Relaxed point defects in W5S12Li2 (P2)

Each is one defect in a periodic cell, named by the atoms that it adds and removes. Nearby atoms may have rearranged, and its site needn't be the most stable one. Unless it was free, the lattice is the bulk crystal's, which may come from another functional.

One interstitial W atom (Li8S48W21, charge +1, atomic moments summing to 0.8 μB), relaxed in r2SCAN+rVV10:
77
Lattice="12.5586 0 0.19 6.2793 -11.127 0.095 6.1946 0 -11.8357" pbc="T T T"
W 9.327 -5.51 -11.769
W 7.752 -2.734 -11.778
W 12.452 -11.071 -11.708
W 15.586 -11.051 -11.682
W 10.895 -8.298 -11.742
W 14.028 -8.292 -11.696
W 12.459 -5.52 -11.711
W 15.595 -5.518 -11.654
W 14.011 -2.752 -11.675
W 10.903 -2.732 -11.724
W 18.731 -11.076 -11.627
W 21.864 -11.055 -11.552
W 17.163 -8.305 -11.632
W 18.743 -5.52 -11.618
W 17.157 -2.746 -11.614
S 12.437 -9.228 -10.155
S 10.864 -6.449 -10.184
S 9.301 -3.667 -10.2
S 7.718 -0.879 -10.232
S 10.818 -0.855 -10.164
S 15.556 -9.224 -10.115
S 18.777 -9.21 -10.066
S 14 -6.459 -10.131
S 17.151 -6.45 -10.068
S 20.299 -6.462 -10.06
S 12.428 -3.684 -10.143
S 15.565 -3.675 -10.083
S 18.719 -3.672 -10.057
S 13.981 -0.878 -10.092
S 17.139 -0.876 -10.072
S 21.866 -9.215 -10.004
W 18.73 -10.978 -8.341
S 7.525 -4.894 -7.358
S 17.251 -9.332 -7.34
S 11.686 -1.916 -7.328
S 11.43 -7.924 -7.061
S 13.662 -4.891 -7.145
S 17.423 -2.507 -6.992
S 20.524 -10.98 -6.838
S 13.78 -10.696 -6.827
Li 18.457 -6.814 -6.762
Li 9.469 -9.144 -6.088
W 6.088 -3.917 -6.029
Li 15.629 -3.93 -6.033
W 18.918 -9.718 -5.857
Li 9.143 -3.685 -5.89
W 12.642 -3.355 -5.949
W 12.564 -9.241 -5.719
Li 5.995 -1.016 -5.628
Li 12.448 -6.282 -5.526
Li 15.696 -9.763 -5.411
S 7.447 -7.9 -5.421
S 17.292 -5.432 -4.993
S 14.199 -2.384 -4.753
S 11.125 -4.337 -4.651
S 11.089 -10.313 -4.483
S 13.915 -8.033 -4.481
S 7.248 -2.806 -4.524
S 17.778 -10.589 -4.169
Li 12.528 -1.39 -3.363
S 4.723 -6.448 -1.469
S 3.157 -3.655 -1.483
S 1.568 -0.886 -1.507
S 4.718 -0.882 -1.453
S 6.294 -9.225 -1.44
S 9.431 -9.211 -1.404
S 10.996 -6.454 -1.353
S 7.862 -6.442 -1.418
S 6.279 -3.672 -1.427
S 9.419 -3.671 -1.37
S 7.848 -0.89 -1.392
S 12.57 -9.231 -1.34
S 15.724 -9.243 -1.315
S 14.143 -6.436 -1.33
S 12.56 -3.664 -1.33
S 10.974 -0.908 -1.325
W 14.154 -8.301 0.213

One interstitial W atom (Li8S48W21, charge -1, atomic moments summing to 0.8 μB), loosely relaxed in r2SCAN+rVV10:
77
Lattice="12.5586 0 0.19 6.2793 -11.127 0.095 6.1946 0 -11.8357" pbc="T T T"
W 15.545 -11.105 -11.688
W 13.98 -8.363 -11.708
W 12.415 -5.586 -11.733
W 15.553 -5.582 -11.688
W 10.852 -2.812 -11.731
W 13.99 -2.82 -11.694
W 17.126 -2.801 -11.658
W 12.404 -0.028 -11.667
W 21.84 -11.124 -11.578
W 17.1 -8.379 -11.638
W 20.283 -8.373 -11.594
W 23.401 -8.362 -11.561
W 18.694 -5.585 -11.633
W 21.833 -5.58 -11.581
W 20.269 -2.8 -11.609
W 18.686 -0.013 -11.632
S 12.386 -9.291 -10.171
S 10.822 -6.512 -10.197
S 13.959 -6.519 -10.151
S 12.401 -3.753 -10.16
S 9.245 -3.739 -10.203
S 7.673 -0.946 -10.25
S 15.514 -9.289 -10.1
S 17.09 -6.507 -10.102
S 15.547 -3.745 -10.115
S 18.675 -3.736 -10.081
S 10.744 -0.96 -10.132
S 14.009 -0.984 -10.091
S 17.107 -0.95 -10.092
S 18.67 -9.275 -9.996
S 21.825 -9.289 -10.011
S 20.24 -6.514 -10.045
W 12.364 -0.078 -8.597
S 12.139 -1.976 -7.293
S 20.428 -10.506 -7.07
S 13.6 -10.433 -7.064
S 17.258 -7.946 -6.984
S 11.193 -7.751 -7.03
S 14.033 -4.906 -6.96
S 17.616 -2.745 -6.988
S 7.772 -5.151 -6.903
W 18.378 -9.703 -6.226
Li 9.267 -8.918 -6.047
Li 9.441 -3.46 -5.931
Li 6.036 -0.949 -5.901
W 12.336 -9.166 -5.799
Li 15.451 -9.212 -5.802
W 6.378 -3.855 -5.815
W 12.909 -3.36 -5.821
Li 15.865 -3.948 -5.658
Li 12.499 -6.23 -5.632
Li 18.861 -6.866 -5.444
S 17.043 -10.91 -4.98
Li 14.017 -0.118 -4.752
S 10.911 -10.412 -4.683
S 11.246 -4.385 -4.718
S 19.84 -8.796 -4.555
S 7.556 -2.413 -4.645
S 13.654 -8.047 -4.445
S 14.366 -2.471 -4.402
S 17.656 -5.056 -4.31
S 6.234 -9.298 -1.453
S 4.667 -6.519 -1.472
S 3.111 -3.73 -1.491
S 1.532 -0.942 -1.519
S 9.383 -9.278 -1.417
S 7.811 -6.516 -1.441
S 10.957 -6.528 -1.378
S 6.242 -3.727 -1.445
S 9.385 -3.731 -1.41
S 12.528 -3.734 -1.359
S 4.687 -0.944 -1.438
S 7.792 -0.94 -1.385
S 10.946 -0.95 -1.384
S 12.521 -9.326 -1.306
S 15.657 -9.293 -1.316
S 14.093 -6.519 -1.322

One interstitial S atom (Li8S49W20, charge +2), loosely relaxed in r2SCAN+rVV10:
77
Lattice="12.5586 0 0.19 6.2793 -11.127 0.095 6.1946 0 -11.8357" pbc="T T T"
S 7.794 -0.935 -10.37
S 12.475 -9.258 -10.28
S 10.914 -6.496 -10.289
S 9.345 -3.721 -10.306
S 12.489 -3.732 -10.25
S 10.906 -0.937 -10.271
S 15.61 -9.279 -10.202
S 14.049 -6.498 -10.23
S 17.193 -6.494 -10.176
S 15.631 -3.717 -10.18
S 18.769 -3.726 -10.172
S 14.064 -0.93 -10.211
S 17.184 -0.913 -10.198
S 18.757 -9.265 -10.147
S 21.911 -9.26 -10.111
S 20.337 -6.496 -10.139
S 6.195 -1.767 -7.807
S 13.281 -10.776 -7.469
S 11.452 -2.732 -7.24
S 20.02 -10.293 -7.129
S 7.621 -4.724 -7.037
S 11.158 -7.933 -6.893
S 17.404 -7.794 -6.861
S 13.902 -5.412 -6.583
S 17.111 -2.075 -6.57
Li 12.619 -0.957 -6.055
Li 9.155 -9.137 -6.001
W 12.208 -9.581 -5.94
Li 9.556 -3.572 -5.877
W 6.462 -3.276 -5.88
Li 15.74 -9.268 -5.815
W 18.721 -9.17 -5.76
W 12.577 -3.866 -5.739
Li 18.794 -6.248 -5.496
Li 12.46 -6.733 -5.059
S 10.778 -10.941 -5.013
Li 15.395 -4.364 -4.935
S 7.82 -2.109 -4.66
S 17.45 -10.566 -4.639
S 7.474 -8.036 -4.603
S 13.849 -2.497 -4.575
S 13.693 -8.874 -4.469
S 5.157 -4.451 -4.518
S 11.105 -4.818 -4.416
Li 6.486 -0.075 -3.356
S 6.336 -9.276 -1.552
S 4.771 -6.49 -1.577
S 3.2 -3.714 -1.589
S 1.63 -0.928 -1.62
S 4.778 -0.942 -1.554
S 9.478 -9.27 -1.5
S 7.916 -6.485 -1.515
S 11.04 -6.505 -1.453
S 6.358 -3.707 -1.523
S 9.472 -3.708 -1.473
S 7.917 -0.935 -1.474
S 11.043 -0.933 -1.466
S 12.598 -9.284 -1.407
S 15.752 -9.273 -1.405
S 14.182 -6.499 -1.43
S 12.61 -3.715 -1.438
W 7.883 -8.339 0.033
W 6.318 -5.563 0.015
W 4.753 -2.791 0.003
W 9.46 -11.117 0.056
W 11.009 -8.343 0.109
W 14.166 -8.344 0.142
W 9.454 -5.559 0.08
W 12.592 -5.571 0.114
W 7.889 -2.788 0.071
W 11.021 -2.78 0.1
W 14.167 -2.786 0.128
W 6.312 -0.001 0.058
W 15.736 -11.107 0.168
W 18.872 -11.119 0.199
W 17.3 -8.336 0.168
W 15.735 -5.563 0.154

One interstitial S atom (Li8S49W20, charge -2), loosely relaxed in r2SCAN+rVV10:
77
Lattice="12.5586 0 0.19 6.2793 -11.127 0.095 6.1946 0 -11.8357" pbc="T T T"
W 9.28 -0.021 -11.775
W 15.556 -5.575 -11.682
W 10.847 -2.79 -11.742
W 13.988 -2.795 -11.703
W 17.128 -2.795 -11.654
W 18.699 -5.573 -11.637
W 21.838 -5.569 -11.588
W 20.27 -2.785 -11.596
S 12.377 -9.284 -10.196
S 10.823 -6.515 -10.204
S 13.959 -6.519 -10.155
S 9.256 -3.724 -10.199
S 12.397 -3.746 -10.176
S 7.677 -0.933 -10.236
S 10.825 -0.943 -10.19
S 13.964 -0.944 -10.153
S 15.536 -9.289 -10.134
S 18.672 -9.293 -10.089
S 21.815 -9.282 -10.052
S 17.103 -6.511 -10.105
S 20.243 -6.515 -10.057
S 15.533 -3.728 -10.115
S 18.675 -3.73 -10.068
S 17.1 -0.935 -10.107
S 9.26 -1.514 -7.558
S 12.181 -2.268 -7.274
S 13.724 -9.824 -7.244
S 20.373 -10.2 -7.056
S 17.588 -2.504 -6.986
S 17.388 -8.19 -6.89
S 7.585 -5.015 -6.915
S 13.925 -5.316 -6.756
S 10.87 -7.736 -6.743
Li 7.106 -1.001 -6.733
Li 16.055 -10.56 -6.6
Li 9.342 -3.282 -6.085
Li 15.838 -3.913 -5.875
W 12.277 -9.129 -5.753
W 6.258 -3.675 -5.785
W 12.893 -3.638 -5.783
Li 13.477 -0.906 -5.815
W 18.846 -9.335 -5.723
Li 9.317 -9.169 -5.595
Li 18.629 -6.509 -5.62
Li 12.151 -6.336 -5.28
S 11.099 -10.742 -4.854
S 17.81 -10.927 -4.659
S 11.1 -4.322 -4.642
S 7.355 -8.053 -4.482
S 14.341 -2.604 -4.461
S 7.456 -2.352 -4.547
S 17.454 -4.891 -4.353
S 13.386 -8.056 -4.219
S 6.244 -9.295 -1.472
S 4.671 -6.503 -1.488
S 3.105 -3.716 -1.49
S 4.672 -0.955 -1.485
S 1.54 -0.947 -1.527
S 9.385 -9.298 -1.416
S 12.516 -9.304 -1.363
S 7.821 -6.504 -1.434
S 10.955 -6.504 -1.389
S 6.244 -3.723 -1.45
S 9.384 -3.725 -1.403
S 12.533 -3.718 -1.351
S 7.814 -0.95 -1.432
S 10.953 -0.955 -1.389
S 15.657 -9.293 -1.337
S 14.098 -6.495 -1.335
W 7.788 -8.361 0.115
W 6.222 -5.582 0.095
W 6.219 -0.019 0.094
W 9.361 -0.009 0.14
W 10.933 -8.358 0.165
W 14.069 -8.358 0.206
W 17.206 -8.355 0.244
W 12.5 -0.011 0.183

One interstitial S atom (Li8S49W20, charge +1, atomic moments summing to 0.7 μB), loosely relaxed in r2SCAN+rVV10:
77
Lattice="12.5586 0 0.19 6.2793 -11.127 0.095 6.1946 0 -11.8357" pbc="T T T"
S 7.792 -0.938 -10.354
S 12.477 -9.278 -10.263
S 10.914 -6.505 -10.277
S 9.342 -3.727 -10.293
S 10.905 -0.941 -10.266
S 15.617 -9.286 -10.203
S 14.052 -6.511 -10.224
S 17.196 -6.507 -10.178
S 12.488 -3.739 -10.236
S 15.632 -3.73 -10.18
S 18.767 -3.746 -10.175
S 14.064 -0.942 -10.206
S 17.189 -0.931 -10.189
S 18.757 -9.276 -10.145
S 21.91 -9.273 -10.102
S 20.334 -6.507 -10.134
S 6.189 -1.936 -7.821
S 13.713 -10.475 -7.32
S 11.339 -2.636 -7.204
S 20.048 -10.296 -7.085
S 11.181 -7.945 -6.959
S 17.412 -7.805 -6.87
S 7.614 -4.852 -6.943
S 13.795 -5.302 -6.754
S 17.022 -2.277 -6.709
Li 12.603 -0.926 -6.034
W 12.386 -9.455 -5.93
Li 15.601 -9.347 -5.928
Li 9.253 -9.198 -5.868
W 6.397 -3.352 -5.909
W 12.516 -3.806 -5.774
Li 9.467 -3.583 -5.827
W 18.709 -9.176 -5.747
Li 18.719 -6.283 -5.408
Li 12.395 -6.65 -5.23
Li 15.411 -4.283 -5.225
S 10.982 -10.8 -4.89
S 7.734 -2.181 -4.659
S 17.415 -10.57 -4.649
S 7.435 -8.053 -4.557
S 13.836 -2.49 -4.609
S 5.041 -4.498 -4.528
S 13.731 -8.545 -4.428
S 11.093 -4.802 -4.429
Li 12.855 -11.125 -3.31
S 4.771 -6.501 -1.564
S 3.201 -3.721 -1.577
S 1.63 -0.939 -1.614
S 6.333 -9.289 -1.54
S 9.474 -9.28 -1.498
S 7.911 -6.497 -1.506
S 11.04 -6.514 -1.458
S 6.352 -3.719 -1.516
S 9.47 -3.72 -1.47
S 4.78 -0.954 -1.546
S 7.918 -0.945 -1.469
S 11.046 -0.944 -1.459
S 12.606 -9.297 -1.409
S 15.756 -9.283 -1.395
S 14.191 -6.509 -1.422
S 12.615 -3.724 -1.438
W 7.882 -8.354 0.043
W 6.317 -5.573 0.027
W 4.751 -2.799 0.014
W 3.18 0 -0.035
W 11.011 -8.354 0.103
W 14.168 -8.355 0.148
W 9.455 -5.572 0.082
W 12.594 -5.584 0.111
W 7.887 -2.799 0.077
W 11.022 -2.793 0.102
W 14.167 -2.793 0.138
W 6.313 -0.011 0.061
W 12.595 -0.005 0.114
W 15.739 -11.12 0.177
W 17.302 -8.349 0.183
W 15.735 -5.572 0.166

One interstitial S atom (Li8S49W20, charge -1, atomic moments summing to 0.7 μB), loosely relaxed in r2SCAN+rVV10:
77
Lattice="12.5586 0 0.19 6.2793 -11.127 0.095 6.1946 0 -11.8357" pbc="T T T"
S 7.77 -0.932 -10.268
S 12.475 -9.275 -10.198
S 10.909 -6.496 -10.221
S 14.05 -6.503 -10.176
S 9.341 -3.714 -10.235
S 12.479 -3.72 -10.197
S 10.918 -0.926 -10.234
S 14.045 -0.934 -10.178
S 15.62 -9.279 -10.149
S 18.76 -9.282 -10.11
S 21.898 -9.273 -10.059
S 17.188 -6.497 -10.124
S 20.328 -6.501 -10.078
S 15.612 -3.715 -10.145
S 18.756 -3.714 -10.096
S 17.186 -0.928 -10.123
S 11.774 -2.089 -7.181
S 7.4 -4.847 -7.092
S 9.739 -1.5 -7.137
S 13.622 -10.416 -7.023
S 20.399 -10.324 -6.964
S 11.059 -7.909 -6.977
S 13.647 -5.177 -7.013
S 17.153 -2.609 -6.994
S 17.379 -8.344 -6.939
Li 15.978 -10.404 -6.143
Li 5.869 -0.883 -6.091
Li 18.612 -6.541 -5.907
W 5.954 -3.733 -5.876
Li 15.52 -4.116 -5.813
W 12.618 -3.644 -5.818
Li 9.014 -3.304 -5.826
W 18.894 -9.334 -5.696
W 12.352 -9.175 -5.727
Li 9.342 -9.056 -5.701
Li 13.354 -0.932 -5.656
Li 12.078 -6.369 -5.471
S 10.857 -4.499 -4.731
S 7.407 -7.892 -4.625
S 7.058 -2.368 -4.575
S 11.022 -10.468 -4.537
S 17.305 -5.124 -4.49
S 17.894 -10.796 -4.431
S 13.565 -7.951 -4.418
S 14.088 -2.761 -4.413
S 6.331 -9.28 -1.48
S 4.762 -6.498 -1.499
S 7.904 -6.494 -1.455
S 3.19 -3.712 -1.522
S 6.327 -3.721 -1.477
S 1.62 -0.932 -1.549
S 4.76 -0.941 -1.508
S 7.907 -0.934 -1.461
S 9.467 -9.276 -1.435
S 12.608 -9.278 -1.389
S 11.042 -6.494 -1.41
S 14.183 -6.487 -1.358
S 9.469 -3.713 -1.431
S 12.607 -3.713 -1.378
S 11.041 -0.94 -1.399
S 15.75 -9.278 -1.346
W 3.17 -5.56 0.036
W 1.598 -2.782 0.014
W 3.171 0 0.03
W 6.308 -11.125 0.081
W 4.737 -8.345 0.052
W 7.877 -8.346 0.102
W 11.018 -8.345 0.148
W 6.309 -5.567 0.081
W 9.448 -5.562 0.128
W 4.739 -2.782 0.059
W 7.875 -2.783 0.102
W 6.311 0 0.067
W 15.727 -11.124 0.221
W 14.157 -8.344 0.191
W 12.587 -5.561 0.179
W 11.014 -2.783 0.158

Li in place of one W atom (Li9S48W19, charge +1), loosely relaxed in r2SCAN+rVV10:
76
Lattice="12.5586 0 0.19 6.2793 -11.127 0.095 6.1946 0 -11.8357" pbc="T T T"
W 6.21 -0.054 -11.789
W 10.91 -8.393 -11.725
W 14.064 -8.391 -11.665
W 9.347 -5.611 -11.732
W 12.49 -5.614 -11.688
W 7.777 -2.83 -11.745
W 10.92 -2.831 -11.706
W 14.061 -2.83 -11.654
W 9.347 -0.047 -11.733
W 12.486 -0.049 -11.684
W 17.194 -8.394 -11.604
W 20.334 -8.396 -11.573
W 15.627 -5.609 -11.626
W 18.767 -5.612 -11.581
W 17.198 -2.833 -11.6
W 15.623 -0.047 -11.647
S 12.457 -9.326 -10.151
S 10.892 -6.548 -10.156
S 9.328 -3.764 -10.167
S 7.754 -0.978 -10.191
S 15.6 -9.329 -10.074
S 14.03 -6.55 -10.103
S 12.467 -3.77 -10.127
S 15.603 -3.761 -10.064
S 10.892 -0.98 -10.15
S 14.032 -0.979 -10.101
S 17.167 -0.968 -10.056
S 18.745 -9.33 -10.032
S 21.881 -9.33 -9.999
S 20.315 -6.554 -10.008
S 17.172 -6.542 -10.047
S 18.743 -3.766 -10.019
Li 11.498 -10.082 -7.916
S 10.678 -7.936 -7.159
S 17.423 -8.198 -7.033
S 7.519 -4.95 -7.025
S 11.491 -2.627 -7.017
S 5.238 -2.118 -6.967
S 14.094 -5.148 -6.912
S 20.297 -10.28 -6.795
S 13.671 -9.837 -6.683
Li 8.575 -7.208 -6.422
Li 15.96 -9.859 -6.096
Li 12.567 -6.888 -6.041
Li 9.614 -3.788 -5.832
Li 15.8 -3.56 -5.754
Li 12.84 -0.992 -5.79
Li 18.262 -6.369 -5.732
W 12.71 -3.92 -5.722
W 6.411 -3.52 -5.748
S 10.702 -9.281 -5.573
W 18.776 -9.241 -5.636
Li 6.643 -0.603 -5.612
S 12.681 -9.215 -4.938
S 11.335 -5.209 -4.6
S 17.577 -10.677 -4.478
S 7.16 -7.75 -4.523
S 4.986 -4.593 -4.479
S 7.859 -2.415 -4.533
S 13.933 -2.654 -4.405
S 1.609 -0.986 -1.477
S 6.319 -9.329 -1.413
S 9.458 -9.325 -1.364
S 4.745 -6.541 -1.438
S 7.894 -6.54 -1.38
S 3.172 -3.759 -1.448
S 6.323 -3.76 -1.402
S 9.46 -3.763 -1.352
S 4.745 -0.983 -1.435
S 7.882 -0.983 -1.381
S 12.586 -9.325 -1.311
S 15.728 -9.327 -1.283
S 11.024 -6.546 -1.324
S 14.16 -6.542 -1.292
S 12.593 -3.765 -1.301
S 11.025 -0.994 -1.335

Li in place of one W atom (Li9S48W19, charge -1), loosely relaxed in r2SCAN+rVV10:
76
Lattice="12.5586 0 0.19 6.2793 -11.127 0.095 6.1946 0 -11.8357" pbc="T T T"
W 9.323 -5.555 -11.766
W 7.748 -2.77 -11.763
W 12.454 -11.122 -11.693
W 10.879 -8.323 -11.737
W 14.026 -8.333 -11.669
W 12.457 -5.553 -11.736
W 10.893 -2.772 -11.733
W 14.033 -2.77 -11.686
W 15.597 -11.117 -11.645
W 18.735 -11.118 -11.608
W 21.875 -11.112 -11.567
W 17.164 -8.338 -11.613
W 20.306 -8.335 -11.586
W 15.599 -5.551 -11.648
W 18.738 -5.554 -11.604
W 17.168 -2.774 -11.625
S 10.871 -6.473 -10.198
S 9.305 -3.711 -10.193
S 12.441 -3.718 -10.164
S 7.724 -0.923 -10.198
S 10.867 -0.929 -10.164
S 12.413 -9.262 -10.142
S 15.568 -9.27 -10.079
S 13.99 -6.48 -10.125
S 17.144 -6.481 -10.06
S 15.571 -3.702 -10.09
S 14.003 -0.925 -10.124
S 17.132 -0.919 -10.072
S 18.72 -9.274 -10.045
S 21.854 -9.262 -10.004
S 20.291 -6.488 -10.029
S 18.712 -3.708 -10.042
Li 11.453 -9.264 -7.486
S 10.353 -7.283 -7.238
S 7.521 -4.821 -7.126
S 5.011 -2.26 -7.099
S 17.536 -8.165 -6.96
S 11.521 -2.886 -7.04
S 20.34 -10.426 -6.774
S 14.204 -5.309 -6.772
S 13.714 -9.659 -6.7
Li 9.937 -5.158 -6.455
Li 12.318 -6.961 -6.058
Li 15.922 -9.688 -5.955
Li 12.728 -1.112 -5.899
Li 6.33 -0.547 -5.881
W 6.337 -3.487 -5.844
Li 9.336 -8.665 -5.718
Li 18.67 -6.399 -5.733
W 12.81 -4.013 -5.666
Li 15.835 -3.699 -5.727
W 18.848 -9.322 -5.623
S 12.839 -9.06 -4.873
S 11.068 -10.131 -4.837
S 7.637 -2.206 -4.67
S 17.577 -10.733 -4.505
S 7.31 -7.945 -4.456
S 14.006 -2.598 -4.472
S 11.519 -5.229 -4.401
S 17.603 -4.733 -4.364
S 4.713 -6.49 -1.479
S 3.141 -3.696 -1.477
S 1.576 -0.921 -1.486
S 4.712 -0.92 -1.452
S 6.285 -9.275 -1.415
S 9.423 -9.267 -1.367
S 7.871 -6.491 -1.403
S 6.294 -3.693 -1.442
S 9.433 -3.707 -1.381
S 7.855 -0.917 -1.404
S 12.556 -9.266 -1.325
S 15.699 -9.265 -1.295
S 10.994 -6.498 -1.336
S 14.128 -6.487 -1.317
S 12.568 -3.703 -1.322
S 10.998 -0.929 -1.348

Li in place of one W atom (Li9S48W19, charge -3), loosely relaxed in r2SCAN+rVV10:
76
Lattice="12.5586 0 0.19 6.2793 -11.127 0.095 6.1946 0 -11.8357" pbc="T T T"
W 6.206 -0.034 -11.795
W 9.328 -0.031 -11.753
W 14.048 -8.39 -11.68
W 17.183 -8.387 -11.653
W 12.469 -5.604 -11.737
W 15.622 -5.598 -11.668
W 10.909 -2.816 -11.744
W 14.051 -2.815 -11.693
W 12.474 -0.031 -11.71
W 15.615 -0.025 -11.669
W 20.325 -8.384 -11.6
W 23.462 -8.37 -11.555
W 18.759 -5.601 -11.631
W 21.906 -5.608 -11.585
W 17.188 -2.817 -11.644
W 20.326 -2.806 -11.609
S 10.887 -6.531 -10.183
S 9.315 -3.751 -10.21
S 12.456 -3.762 -10.17
S 7.746 -0.962 -10.204
S 10.879 -0.968 -10.175
S 12.444 -9.308 -10.139
S 15.591 -9.318 -10.092
S 18.728 -9.311 -10.057
S 14.017 -6.531 -10.136
S 17.166 -6.534 -10.089
S 15.595 -3.749 -10.105
S 18.736 -3.748 -10.069
S 14.024 -0.968 -10.132
S 17.159 -0.965 -10.083
S 21.877 -9.303 -10.006
S 20.307 -6.535 -10.046
S 14.117 -10.459 -7.599
S 10.449 -7.501 -7.299
S 7.446 -4.854 -7.204
S 11.386 -2.757 -7.1
Li 12.228 -9.151 -7.026
S 5.004 -2.193 -7.008
S 17.361 -7.991 -6.864
S 20 -10.475 -6.849
S 13.984 -5.275 -6.681
Li 9.499 -4.046 -6.002
Li 6.694 -0.455 -6.035
Li 15.112 -9.281 -5.907
W 6.325 -3.51 -5.869
Li 12.014 -6.807 -5.797
Li 12.403 -0.998 -5.8
Li 9.578 -8.932 -5.745
Li 18.744 -6.413 -5.687
W 12.628 -3.885 -5.672
Li 15.753 -3.666 -5.688
W 18.643 -9.271 -5.619
S 11.646 -10.008 -4.695
S 7.802 -2.37 -4.727
S 13.14 -8.518 -4.591
S 7.33 -8.016 -4.505
S 13.87 -2.48 -4.513
S 17.338 -10.584 -4.444
S 11.242 -4.951 -4.363
S 17.588 -4.738 -4.377
S 4.735 -6.539 -1.489
S 3.165 -3.747 -1.493
S 1.595 -0.956 -1.512
S 4.733 -0.962 -1.463
S 6.306 -9.321 -1.429
S 9.437 -9.317 -1.396
S 7.883 -6.539 -1.413
S 11.014 -6.541 -1.369
S 6.313 -3.743 -1.445
S 9.445 -3.747 -1.392
S 7.873 -0.961 -1.414
S 11.02 -0.966 -1.358
S 12.583 -9.32 -1.347
S 15.72 -9.31 -1.305
S 14.156 -6.54 -1.334
S 12.587 -3.746 -1.345

Li in place of one W atom (Li9S48W19, charge -5), loosely relaxed in r2SCAN+rVV10:
76
Lattice="12.5586 0 0.19 6.2793 -11.127 0.095 6.1946 0 -11.8357" pbc="T T T"
W 15.551 -11.118 -11.656
W 13.985 -8.357 -11.684
W 15.559 -5.563 -11.653
W 10.857 -2.787 -11.742
W 14.001 -2.786 -11.687
W 18.696 -11.108 -11.614
W 21.836 -11.12 -11.577
W 17.128 -8.361 -11.646
W 20.26 -8.357 -11.618
W 23.401 -8.337 -11.572
W 18.705 -5.57 -11.633
W 21.842 -5.572 -11.597
W 17.139 -2.79 -11.627
W 20.273 -2.766 -11.593
W 24.985 -11.125 -11.505
S 10.826 -6.495 -10.203
S 9.262 -3.722 -10.203
S 12.404 -3.735 -10.171
S 7.693 -0.906 -10.19
S 10.828 -0.937 -10.17
S 12.379 -9.269 -10.138
S 15.525 -9.279 -10.085
S 13.95 -6.504 -10.133
S 17.112 -6.503 -10.083
S 20.25 -6.509 -10.06
S 15.541 -3.715 -10.086
S 18.691 -3.729 -10.053
S 13.965 -0.931 -10.136
S 17.098 -0.93 -10.072
S 18.671 -9.268 -10.049
S 21.815 -9.27 -10.017
S 13.895 -10.124 -7.558
Li 11.575 -9.561 -7.276
S 6.098 -2.01 -7.227
S 7.626 -5.186 -7.067
S 19.791 -10.416 -6.977
S 10.597 -7.444 -7.045
S 11.519 -2.987 -7.031
S 17.195 -7.927 -6.845
S 14.247 -5.38 -6.78
Li 10.018 -5.329 -6.299
Li 9.211 -9.001 -5.946
W 6.828 -3.503 -5.867
Li 15.223 -9.244 -5.849
Li 12.488 -1.113 -5.79
W 18.48 -9.272 -5.665
W 12.919 -4.057 -5.693
S 10.413 -10.959 -5.617
Li 12.462 -7.388 -5.504
Li 18.462 -6.297 -5.543
Li 16.562 -2.112 -5.485
Li 12.801 -10.785 -5.366
S 5.081 -4.255 -4.676
S 8.382 -2.639 -4.611
S 14.084 -2.543 -4.583
S 17.241 -10.664 -4.52
S 7.179 -8.047 -4.524
S 11.695 -5.209 -4.294
S 13.708 -8.879 -4.133
S 4.678 -6.496 -1.506
S 3.106 -3.705 -1.492
S 1.539 -0.922 -1.508
S 4.678 -0.928 -1.463
S 6.246 -9.294 -1.438
S 9.381 -9.284 -1.402
S 12.521 -9.281 -1.365
S 7.831 -6.501 -1.416
S 10.946 -6.508 -1.357
S 14.091 -6.512 -1.354
S 6.265 -3.704 -1.447
S 9.402 -3.719 -1.38
S 7.814 -0.932 -1.418
S 10.965 -0.942 -1.353
S 15.659 -9.282 -1.323
S 12.539 -3.704 -1.338
W 6.221 -5.568 0.094

Li in place of one W atom (Li9S48W19, charge -2, atomic moments summing to 0.6 μB), loosely relaxed in r2SCAN+rVV10:
76
Lattice="12.5586 0 0.19 6.2793 -11.127 0.095 6.1946 0 -11.8357" pbc="T T T"
W 10.913 -8.339 -11.754
W 9.36 -5.572 -11.781
W 7.781 -2.782 -11.786
W 6.211 -0.003 -11.796
W 9.349 0 -11.758
W 14.06 -8.353 -11.688
W 17.2 -8.355 -11.651
W 15.634 -5.567 -11.665
W 10.925 -2.784 -11.745
W 14.064 -2.784 -11.695
W 12.489 -0.001 -11.721
W 21.908 -11.123 -11.583
W 20.341 -8.352 -11.606
W 18.773 -5.569 -11.625
W 17.2 -2.788 -11.636
S 10.904 -6.495 -10.204
S 9.335 -3.725 -10.208
S 12.472 -3.734 -10.172
S 7.76 -0.938 -10.215
S 10.899 -0.936 -10.178
S 12.444 -9.265 -10.148
S 15.611 -9.278 -10.108
S 18.748 -9.281 -10.064
S 14.026 -6.5 -10.141
S 17.18 -6.505 -10.082
S 15.604 -3.719 -10.1
S 18.747 -3.72 -10.058
S 14.038 -0.933 -10.138
S 17.167 -0.93 -10.081
S 21.887 -9.274 -10.019
S 20.326 -6.506 -10.048
S 14.021 -10.331 -7.309
S 10.27 -7.522 -7.317
Li 11.934 -9.202 -7.239
S 7.436 -4.874 -7.181
S 11.376 -2.771 -7.049
S 5.001 -2.219 -7.013
S 20.074 -10.494 -6.818
S 17.376 -8.064 -6.839
S 13.96 -5.314 -6.751
Li 9.48 -4.072 -5.956
Li 11.96 -6.88 -5.936
W 6.313 -3.53 -5.856
Li 6.543 -0.481 -5.867
Li 15.511 -9.555 -5.751
Li 9.407 -8.979 -5.773
Li 12.503 -1.06 -5.788
Li 18.732 -6.436 -5.669
W 12.624 -3.955 -5.673
Li 15.748 -3.712 -5.717
W 18.69 -9.314 -5.599
S 13.051 -8.794 -4.937
S 7.781 -2.381 -4.704
S 11.428 -10.04 -4.632
S 7.338 -8.038 -4.482
S 13.878 -2.586 -4.483
S 17.398 -10.659 -4.426
S 11.254 -5.068 -4.388
S 17.574 -4.76 -4.369
S 4.748 -6.503 -1.497
S 3.177 -3.71 -1.493
S 6.328 -3.706 -1.452
S 1.607 -0.932 -1.504
S 4.746 -0.932 -1.469
S 6.318 -9.293 -1.433
S 9.455 -9.285 -1.398
S 12.598 -9.283 -1.356
S 7.903 -6.504 -1.42
S 11.029 -6.508 -1.36
S 9.463 -3.717 -1.39
S 7.888 -0.934 -1.421
S 11.035 -0.944 -1.357
S 15.732 -9.28 -1.317
S 14.164 -6.504 -1.339
S 12.598 -3.716 -1.338
W 6.292 -5.57 0.087
